Relaxed structures: AgMg(110) on Sr-ended SrHfO3(101) (orthorhombic perovskite structure)

The metal film is strained to fit the substrate, and the learned potential PET-MAD placed it. DFT then relaxed the substrate's upper half and the film's two nearest planes, with the rest of the film rigid.

The strained film alone (36 Ag and 36 Mg atoms), relaxed in r2SCAN+rVV10:
72
Lattice="0 8.1393 0 -16.3127 0 0 0 0 31.7218" pbc="T T F"
Mg -12.194 0.103 19.05
Mg -6.758 0.127 19.076
Mg -1.324 0.072 19.064
Mg -13.954 2.837 19.068
Mg -8.535 2.837 19.088
Mg -3.09 2.816 19.07
Mg -15.843 5.499 19.091
Mg -10.421 5.497 19.07
Mg -4.971 5.526 19.076
Ag -11.247 2.759 19.344
Ag -5.812 2.802 19.343
Ag -0.351 2.761 19.334
Ag -2.252 5.535 19.345
Ag -13.134 5.586 19.336
Ag -7.708 5.565 19.332
Ag -14.93 0.111 19.354
Ag -9.462 0.087 19.353
Ag -4.036 0.108 19.352
Ag -7.647 1.446 21.484
Ag -2.212 1.442 21.506
Ag -13.077 1.456 21.503
Ag -14.91 4.183 21.528
Ag -9.473 4.158 21.521
Ag -4.034 4.171 21.499
Ag -11.301 6.888 21.496
Ag -5.855 6.899 21.506
Ag -0.419 6.892 21.495
Mg -10.358 1.449 21.583
Mg -15.803 1.465 21.597
Mg -4.933 1.464 21.589
Mg -12.191 4.174 21.555
Mg -6.753 4.18 21.563
Mg -1.315 4.159 21.563
Mg -14.021 6.895 21.578
Mg -8.576 6.876 21.594
Mg -3.136 6.879 21.586
Ag -14.909 0.101 23.876
Mg -12.191 0.101 23.875
Ag -9.472 0.101 23.876
Mg -6.753 0.101 23.875
Ag -4.034 0.101 23.876
Mg -1.315 0.101 23.875
Mg -14.003 2.814 23.875
Ag -11.284 2.814 23.876
Mg -8.566 2.814 23.875
Ag -5.847 2.814 23.876
Mg -3.128 2.814 23.875
Ag -0.409 2.814 23.876
Mg -15.816 5.527 23.875
Ag -13.097 5.527 23.876
Mg -10.378 5.527 23.875
Ag -7.659 5.527 23.876
Mg -4.94 5.527 23.875
Ag -2.222 5.527 23.876
Mg -15.816 1.458 26.2
Ag -13.097 1.457 26.2
Mg -10.378 1.458 26.2
Ag -7.659 1.457 26.2
Mg -4.94 1.458 26.2
Ag -2.222 1.457 26.2
Ag -14.909 4.171 26.2
Mg -12.191 4.171 26.2
Ag -9.472 4.171 26.2
Mg -6.753 4.171 26.2
Ag -4.034 4.171 26.2
Mg -1.315 4.171 26.2
Mg -14.003 6.884 26.2
Ag -11.284 6.884 26.2
Mg -8.566 6.884 26.2
Ag -5.847 6.884 26.2
Mg -3.128 6.884 26.2
Ag -0.409 6.884 26.2

The substrate's slab alone (24 Hf, 72 O and 24 Sr atoms), relaxed in r2SCAN+rVV10:
120
Lattice="0 8.1393 0 -16.3127 0 0 0 0 31.7218" pbc="T T F"
O -14.279 2.038 5.5
O -6.122 2.038 5.5
O -10.022 6.107 5.634
O -1.865 6.107 5.634
O -12.189 4.129 5.71
O -4.033 4.129 5.71
O -12.189 8.087 5.711
O -4.033 8.087 5.711
Hf -14.206 0.064 5.914
Hf -6.05 0.064 5.914
Hf -14.206 4.012 5.914
Hf -6.05 4.012 5.914
Hf -10.172 4.103 5.939
Hf -2.015 4.103 5.939
Hf -10.172 8.111 5.939
Hf -2.015 8.111 5.939
O -16.268 0.047 6.132
O -8.111 0.047 6.132
O -10.167 2.037 6.119
O -2.011 2.037 6.119
O -16.268 4.029 6.132
O -8.111 4.029 6.132
O -14.287 6.108 6.062
O -6.13 6.108 6.062
Sr -12.261 6.106 7.646
Sr -4.105 6.106 7.646
Sr -16.299 6.106 7.68
Sr -8.143 6.106 7.68
O -14 0.319 7.849
O -5.844 0.319 7.849
Sr -16.205 2.038 7.774
Sr -8.049 2.038 7.774
O -13.999 3.756 7.849
O -5.843 3.756 7.849
Sr -12.064 2.037 7.86
Sr -3.907 2.037 7.86
O -10.411 4.36 7.866
O -2.255 4.36 7.866
O -10.41 7.851 7.866
O -2.254 7.851 7.866
O -9.921 2.035 9.518
O -1.764 2.035 9.518
O -13.878 6.105 9.631
O -5.722 6.105 9.631
O -16.262 4.385 9.659
O -8.105 4.385 9.659
O -16.262 7.824 9.66
O -8.106 7.824 9.66
Hf -14.231 0.005 9.916
Hf -10.134 0.008 9.923
Hf -6.075 0.005 9.916
Hf -1.977 0.008 9.923
Hf -14.231 4.066 9.915
Hf -10.134 4.063 9.923
Hf -6.074 4.066 9.915
Hf -1.978 4.063 9.923
O -14.573 2.035 10.115
O -6.416 2.035 10.115
O -12.185 0.301 10.154
O -4.029 0.301 10.154
O -12.185 3.768 10.154
O -4.029 3.768 10.154
O -10.372 6.104 10.237
O -2.215 6.104 10.237
Sr -12.3 6.105 11.825
Sr -8.174 6.105 11.783
Sr -4.144 6.105 11.825
Sr -0.018 6.105 11.783
O -9.904 0.316 11.933
O -1.747 0.316 11.933
O -9.904 3.755 11.933
O -1.747 3.755 11.933
O -14.447 4.372 11.94
O -6.29 4.372 11.94
O -14.447 7.838 11.941
O -6.291 7.838 11.941
Sr -12.066 2.035 11.977
Sr -3.909 2.035 11.977
Sr -16.172 2.035 12.051
Sr -8.016 2.035 12.051
O -13.914 2.035 13.694
O -5.757 2.035 13.694
O -9.741 6.105 13.735
O -1.584 6.105 13.735
O -12.177 4.447 13.787
O -4.02 4.447 13.787
O -12.176 7.763 13.787
O -4.02 7.763 13.787
Hf -10.142 0.013 14.013
Hf -1.986 0.013 14.013
Hf -14.213 4.091 14.027
Hf -10.142 4.058 14.013
Hf -6.056 4.091 14.027
Hf -1.986 4.058 14.013
Hf -14.213 8.119 14.027
Hf -6.056 8.119 14.027
O -16.25 0.373 14.178
O -8.094 0.373 14.178
O -10.564 2.035 14.175
O -2.408 2.035 14.175
O -16.25 3.698 14.178
O -8.094 3.698 14.178
O -14.524 6.105 14.372
O -6.368 6.105 14.372
Sr -12.159 6.105 15.809
Sr -8.392 6.105 15.838
Sr -4.003 6.105 15.809
Sr -0.236 6.105 15.838
Sr -12.252 2.036 15.936
Sr -4.096 2.036 15.936
O -14.031 0.348 16.026
O -5.875 0.348 16.026
Sr -15.943 2.035 15.951
Sr -7.787 2.035 15.951
O -14.032 3.724 16.026
O -5.875 3.724 16.026
O -10.268 4.402 16.007
O -2.112 4.402 16.007
O -10.268 7.808 16.007
O -2.112 7.808 16.007

The strained film alone (36 Ag and 36 Mg atoms), relaxed in r2SCAN+rVV10:
72
Lattice="0 8.1393 0 -16.3127 0 0 0 0 31.7218" pbc="T T F"
Mg -12.454 0.243 17.962
Mg -7.016 0.243 17.962
Mg -1.579 0.243 17.962
Mg -14.266 2.956 17.962
Mg -8.829 2.956 17.962
Mg -3.391 2.956 17.962
Mg -16.079 5.669 17.962
Mg -10.641 5.669 17.962
Mg -5.204 5.669 17.962
Ag -15.171 0.244 18.286
Ag -9.734 0.244 18.286
Ag -4.296 0.244 18.286
Ag -11.546 2.957 18.286
Ag -6.109 2.957 18.286
Ag -0.671 2.957 18.286
Ag -13.359 5.671 18.286
Ag -7.921 5.671 18.286
Ag -2.484 5.671 18.286
Ag -13.363 1.602 20.39
Ag -7.925 1.602 20.39
Ag -2.488 1.602 20.39
Ag -15.175 4.316 20.39
Ag -9.738 4.316 20.39
Ag -4.3 4.316 20.39
Ag -11.55 7.029 20.39
Ag -6.113 7.029 20.39
Ag -0.675 7.029 20.39
Mg -16.081 1.599 20.539
Mg -10.643 1.599 20.539
Mg -5.206 1.599 20.539
Mg -12.456 4.312 20.539
Mg -7.018 4.312 20.539
Mg -1.581 4.312 20.539
Mg -14.268 7.025 20.539
Mg -8.831 7.025 20.539
Mg -3.393 7.025 20.539
Ag -15.177 0.243 22.83
Mg -12.458 0.243 22.83
Ag -9.739 0.243 22.83
Mg -7.02 0.243 22.83
Ag -4.301 0.243 22.83
Mg -1.583 0.243 22.83
Mg -14.27 2.956 22.83
Ag -11.552 2.956 22.83
Mg -8.833 2.956 22.83
Ag -6.114 2.956 22.83
Mg -3.395 2.956 22.83
Ag -0.676 2.956 22.83
Mg -16.083 5.669 22.83
Ag -13.364 5.669 22.83
Mg -10.645 5.669 22.83
Ag -7.926 5.669 22.83
Mg -5.208 5.669 22.83
Ag -2.489 5.669 22.83
Mg -16.083 1.599 25.155
Ag -13.364 1.599 25.155
Mg -10.645 1.599 25.155
Ag -7.926 1.599 25.155
Mg -5.208 1.599 25.155
Ag -2.489 1.599 25.155
Ag -15.177 4.313 25.155
Mg -12.458 4.313 25.155
Ag -9.739 4.313 25.155
Mg -7.02 4.313 25.155
Ag -4.301 4.313 25.155
Mg -1.583 4.313 25.155
Mg -14.27 7.026 25.155
Ag -11.552 7.026 25.155
Mg -8.833 7.026 25.155
Ag -6.114 7.026 25.155
Mg -3.395 7.026 25.155
Ag -0.676 7.026 25.155
